Relaxed structures from a DFT study of gaseous BMe2(NEtMe); name: (ethylmethylamino)dimethylborane

They can include metastable forms and fragments. An ion may have rearranged or come apart. Learned potentials proposed many of the starting structures.

The neutral form of BMe2(NEtMe) (1 B, 5 C, 14 H and 1 N atoms, singlet), relaxed in ωB97X-D3(BJ):
21
pbc="F F F"
B -0.146 0.454 -0.933
C -1.173 0.196 -2.124
H -2.205 0.084 -1.744
H -1.187 1.03 -2.842
H -0.949 -0.724 -2.691
C 0.536 1.886 -0.843
H -0.243 2.665 -0.913
H 1.138 2.097 0.052
H 1.181 2.039 -1.727
C 0.392 0.11 2.388
C 1.065 -0.402 1.116
N 0.133 -0.562 0.001
C -0.52 -1.862 -0.004
H -0.032 1.112 2.222
H 1.112 0.172 3.22
H -0.429 -0.555 2.702
H 1.871 0.283 0.819
H 1.547 -1.376 1.31
H -1.023 -2.059 0.958
H -1.278 -1.914 -0.794
H 0.211 -2.674 -0.172

The cation of BMe2(NEtMe) (1 B, 5 C, 14 H and 1 N atoms, charge +1, doublet), relaxed in ωB97X-D3(BJ):
21
pbc="F F F"
B -0.146 0.554 -0.77
C -1.648 0.721 -1.132
H -2.352 0.074 -0.592
H -1.955 1.774 -1.029
H -1.74 0.498 -2.214
C 1.012 1.54 -1.102
H 1.173 2.165 -0.202
H 1.976 1.055 -1.321
H 0.748 2.227 -1.919
C -0.166 0.246 2.192
C 0.699 -0.675 1.335
N 0.248 -0.712 -0.047
C 0.212 -1.973 -0.751
H -0.166 1.28 1.814
H 0.238 0.269 3.214
H -1.203 -0.116 2.239
H 1.744 -0.306 1.3
H 0.726 -1.703 1.723
H -0.565 -2.611 -0.29
H -0.018 -1.823 -1.813
H 1.181 -2.485 -0.635
